Relaxed surfaces of Po2B2O7 (C2/m)

Miller indices refer to the conventional cell with roughly a = 6.7 Å, b = 8.8 Å, c = 4.4 Å, beta = 101.0°. A slab's termination, or an adsorbate's site, needn't be the most stable one. Unless it was free, the lattice is the bulk crystal's, which may come from another functional.

A (20-1) slab (8 B, 28 O and 8 Po atoms), relaxed in PBEsol with the first 12 atoms held:
44
Lattice="6.6338 0 0 0.9407 6.5668 0 0 0 25.7343" pbc="T T F"
O 6.155 5.336 11.44
O 1.894 0.012 12.201
O 0.281 1.873 12.201
B 5.79 5.02 12.803
B 1.408 1.22 12.931
Po 4.714 1.834 12.867
O 2.554 2.215 12.859
O 4.643 4.026 12.876
Po 2.484 4.407 12.867
O 6.917 4.367 13.533
O 5.304 6.228 13.533
O 1.043 0.904 14.294
O 5.175 4.172 6.966
Po 5.342 6.212 7.317
O 3.453 6.531 7.748
O 5.305 1.958 7.884
B 4.711 3.212 7.866
O 3.706 3.547 8.745
O 5.603 6.074 9.306
O 6.886 4.061 9.484
O 2.213 1.846 9.835
O 1.216 6.259 9.787
Po 6.576 2.106 9.912
B 3.287 2.885 9.99
Po 3.272 6.171 10.002
B 6.653 5.329 10.101
O 4.457 2.226 10.657
O 2.753 4.04 10.765
O 4.445 2.201 14.969
O 2.741 4.014 15.077
B 0.545 0.911 15.633
Po 3.926 0.069 15.732
B 3.91 3.355 15.744
Po 0.622 4.134 15.822
O 4.985 4.394 15.9
O 6.923 6.548 15.947
O 0.312 2.179 16.25
O 1.595 0.166 16.428
O 3.492 2.693 16.99
B 2.487 3.029 17.869
O 1.893 4.282 17.85
O 4.685 6.276 17.987
Po 1.856 0.028 18.417
O 2.023 2.068 18.769

A (20-1) slab (8 B, 28 O and 8 Po atoms), relaxed in PBEsol with the first 12 atoms held:
44
Lattice="6.6338 0 0 0.9407 6.5668 0 0 0 25.8454" pbc="T T F"
O 3.693 3.202 11.495
O 7.007 4.444 12.257
O 5.393 6.306 12.257
O 0.092 0.08 12.914
O 2.181 1.891 12.931
Po 6.655 2.272 12.923
B 3.328 2.885 12.859
Po 3.193 6.266 12.923
B 6.52 5.653 12.987
O 4.455 2.232 13.589
O 2.842 4.094 13.589
O 6.155 5.336 14.35
O 4.764 3.75 6.737
Po 3.192 5.154 7.346
B 5.722 4.425 7.428
O 6.997 4.038 7.756
O 5.217 5.74 7.773
O 1.965 0.232 8.671
O 2.877 3.865 8.802
O 4.738 1.893 9.771
Po 0.962 3.812 9.826
O 7.423 6.106 9.777
B 1.106 0.348 9.87
O 5.374 4.108 10.031
Po 5.242 6.462 10.036
O 0.88 1.695 10.302
B 4.532 3.067 10.43
O 3.004 6.171 10.888
O 6.845 2.367 14.957
B 5.316 5.471 15.415
O 1.393 0.276 15.544
Po 4.607 2.076 15.81
O 4.475 4.43 15.815
B 1.167 1.623 15.975
Po 2.253 4.726 16.019
O 4.169 0.078 16.074
O 2.425 2.432 16.068
O 6.972 4.673 17.043
O 0.308 1.739 17.175
O 4.632 2.798 18.073
O 2.851 4.5 18.089
B 4.127 4.113 18.417
Po 6.657 3.384 18.499
O 5.084 4.788 19.108

A (11-1) slab (6 B, 21 O and 6 Po atoms), relaxed in PBEsol with the first 11 atoms held:
33
Lattice="5.487 0 0 -1.8393 6.3737 0 0 0 24.0362" pbc="T T F"
O 3.737 4.232 10.705
O 1.862 1.025 10.783
B 0.642 1.846 11.043
Po 0.254 5.176 11.322
O 1.165 3.191 11.521
O -0.222 1.217 12.018
O 2.04 5.618 12.515
Po 2.951 3.633 12.715
B 4.402 0.588 12.993
O 3.182 1.409 13.253
O -0.533 4.576 13.331
O 4.451 1.598 7.288
O -0.021 4.538 7.401
Po 0.711 2.61 7.707
O 1.797 0.51 7.852
B -0.624 5.603 8.002
O 3.709 5.512 8.723
O 2.659 3.172 8.814
Po 3.543 1.135 9.116
B 2.946 4.483 9.489
O -0.013 2.197 9.709
O 1.646 5.182 9.66
O 5.057 0.238 14.328
O 1.559 3.626 14.376
B 0.259 4.325 14.547
Po 1.501 1.3 14.921
O 0.546 5.637 15.222
O -0.504 3.297 15.313
B 3.829 3.205 16.034
O 3.246 1.924 16.184
Po 2.494 6.199 16.329
O 3.225 4.27 16.635
O 0.593 0.836 16.748
